Relaxed crystal structures

Sc2TeS (R3m), relaxed in r2SCAN+rVV10:
{"group": "R3m", "cell": {"a": 3.793, "c": 20.113}, "sites": [["Sc", "3a", 0, 0, 0], ["Sc", "3a", 0, 0, 0.1968], ["Te", "3a", 0, 0, 0.4306], ["S", "3a", 0, 0, 0.6012]]}

TlSc2S3 (P-3m1), relaxed in r2SCAN+rVV10:
{"group": "P-3m1", "cell": {"a": 3.672, "c": 11.077}, "sites": [["Tl", "1a", 0, 0, 0], ["S", "2d", "1/3", "2/3", 0.2322], ["Sc", "2d", "1/3", "2/3", 0.6433], ["S", "1b", 0, 0, 0.5]]}

Sc6In5S11 (P-3m1), relaxed in r2SCAN+rVV10:
{"group": "P-3m1", "cell": {"a": 3.702, "c": 40.276}, "sites": [["S", "1a", 0, 0, 0], ["Sc", "2d", "1/3", "2/3", 0.0382], ["S", "2d", "1/3", "2/3", 0.9266], ["In", "2c", 0, 0, 0.1313], ["S", "2d", "1/3", "2/3", 0.8133], ["Sc", "2d", "1/3", "2/3", 0.223], ["S", "2c", 0, 0, 0.2587], ["In", "2d", "1/3", "2/3", 0.6844], ["S", "2c", 0, 0, 0.3713], ["Sc", "2d", "1/3", "2/3", 0.4075], ["S", "2d", "1/3", "2/3", 0.5567], ["In", "1b", 0, 0, 0.5]]}

Ca3Sc8In3S16 (R-3m), relaxed in r2SCAN+rVV10:
{"group": "R-3m", "cell": {"a": 7.469, "c": 41.376}, "sites": [["Ca", "9e", 0.5, 0, 0], ["In", "9d", 0.5, 0, 0.5], ["Sc", "6c", 0, 0, 0.2542], ["Sc", "18h", 0.5011, 0.4989, 0.2545], ["S", "6c", 0, 0, 0.1123], ["S", "18h", 0.4993, 0.5007, 0.1121], ["S", "6c", 0, 0, 0.3752], ["S", "18h", 0.5, 0.5, 0.3758]]}

Ca3Sc8Ga3S16 (R-3m), relaxed in r2SCAN+rVV10:
{"group": "R-3m", "cell": {"a": 7.458, "c": 39.876}, "sites": [["Ca", "9e", 0.5, 0, 0], ["Ga", "9d", 0.5, 0, 0.5], ["Sc", "6c", 0, 0, 0.2514], ["Sc", "18h", 0.5009, 0.4991, 0.2515], ["S", "6c", 0, 0, 0.1171], ["S", "18h", 0.4998, 0.5002, 0.1165], ["S", "6c", 0, 0, 0.3768], ["S", "18h", 0.5003, 0.4997, 0.3774]]}

Ca3Sc8In3S16 (R-3m), relaxed in r2SCAN:
{"group": "R-3m", "cell": {"a": 7.504, "c": 41.645}, "sites": [["Ca", "9e", 0.5, 0, 0], ["In", "9d", 0.5, 0, 0.5], ["Sc", "6c", 0, 0, 0.2544], ["Sc", "18h", 0.5011, 0.4989, 0.2547], ["S", "6c", 0, 0, 0.1118], ["S", "18h", 0.4994, 0.5006, 0.1115], ["S", "6c", 0, 0, 0.3751], ["S", "18h", 0.4995, 0.5005, 0.3758]]}

Ca3Sc8In3Se8S8 (R-3m), relaxed in r2SCAN+rVV10:
{"group": "R-3m", "cell": {"a": 7.615, "c": 41.986}, "sites": [["Ca", "9e", 0.5, 0, 0], ["In", "9d", 0.5, 0, 0.5], ["Sc", "6c", 0, 0, 0.256], ["Sc", "18h", 0.5016, 0.4984, 0.2572], ["Se", "6c", 0, 0, 0.1125], ["Se", "18h", 0.4977, 0.5023, 0.1127], ["S", "6c", 0, 0, 0.3739], ["S", "18h", 0.4986, 0.5014, 0.3748]]}

CsSc2NbS4 (P2/c), relaxed in r2SCAN+rVV10:
{"group": "P2/c", "cell": {"a": 14.16, "b": 3.738, "c": 6.491, "beta": 98.94}, "sites": [["Cs", "2e", 0, 0.2496, 0.25], ["Sc", "4g", 0.2824, 0.245, 0.6795], ["Nb", "2f", 0.5, 0.7839, 0.25], ["S", "4g", 0.1859, 0.2522, 0.9799], ["S", "4g", 0.3961, 0.2732, 0.3848]]}

Ba3Sc8In3S16 (R-3m), relaxed in r2SCAN+rVV10:
{"group": "R-3m", "cell": {"a": 7.557, "c": 43.537}, "sites": [["Ba", "9e", 0.5, 0, 0], ["In", "9d", 0.5, 0, 0.5], ["Sc", "6c", 0, 0, 0.25], ["Sc", "18h", 0.5006, 0.4994, 0.2494], ["S", "6c", 0, 0, 0.1156], ["S", "18h", 0.5009, 0.4991, 0.1149], ["S", "6c", 0, 0, 0.3835], ["S", "18h", 0.5025, 0.4975, 0.3831]]}

Ca3Sc8In3S16 (P63/mmc), relaxed in r2SCAN+rVV10:
{"group": "P6_3/mmc", "cell": {"a": 7.463, "c": 27.625}, "sites": [["Ca", "6g", 0.5, 0, 0], ["In", "6h", 0.8283, 0.6566, 0.25], ["Sc", "4f", "1/3", "2/3", 0.6182], ["Sc", "12k", 0.1653, 0.3306, 0.1182], ["S", "4f", "1/3", "2/3", 0.0628], ["S", "12k", 0.8336, 0.6672, 0.0635], ["S", "4e", 0, 0, 0.1691], ["S", "12k", 0.4993, -0.0014, 0.1678]]}

Ca3Sc8In3S16 (C2/m), relaxed in r2SCAN+rVV10:
{"group": "C2/m", "cell": {"a": 12.907, "b": 7.507, "c": 14.194, "beta": 107.44}, "sites": [["Ca", "4e", 0.25, 0.25, 0], ["Ca", "2c", 0, 0, 0.5], ["In", "2d", 0, 0.5, 0.5], ["In", "4f", 0.25, 0.25, 0.5], ["S", "4i", 0.8773, 0, 0.1286], ["S", "4i", 0.3761, 0, 0.1311], ["S", "8j", 0.1325, 0.2458, 0.1352], ["Sc", "4i", 0.7442, 0, 0.2358], ["Sc", "4i", 0.2471, 0, 0.2416], ["Sc", "8j", 0.9981, 0.2506, 0.2332], ["S", "4i", 0.6128, 0, 0.3405], ["S", "4i", 0.1113, 0, 0.3475], ["S", "8j", 0.8706, 0.2424, 0.3477]]}
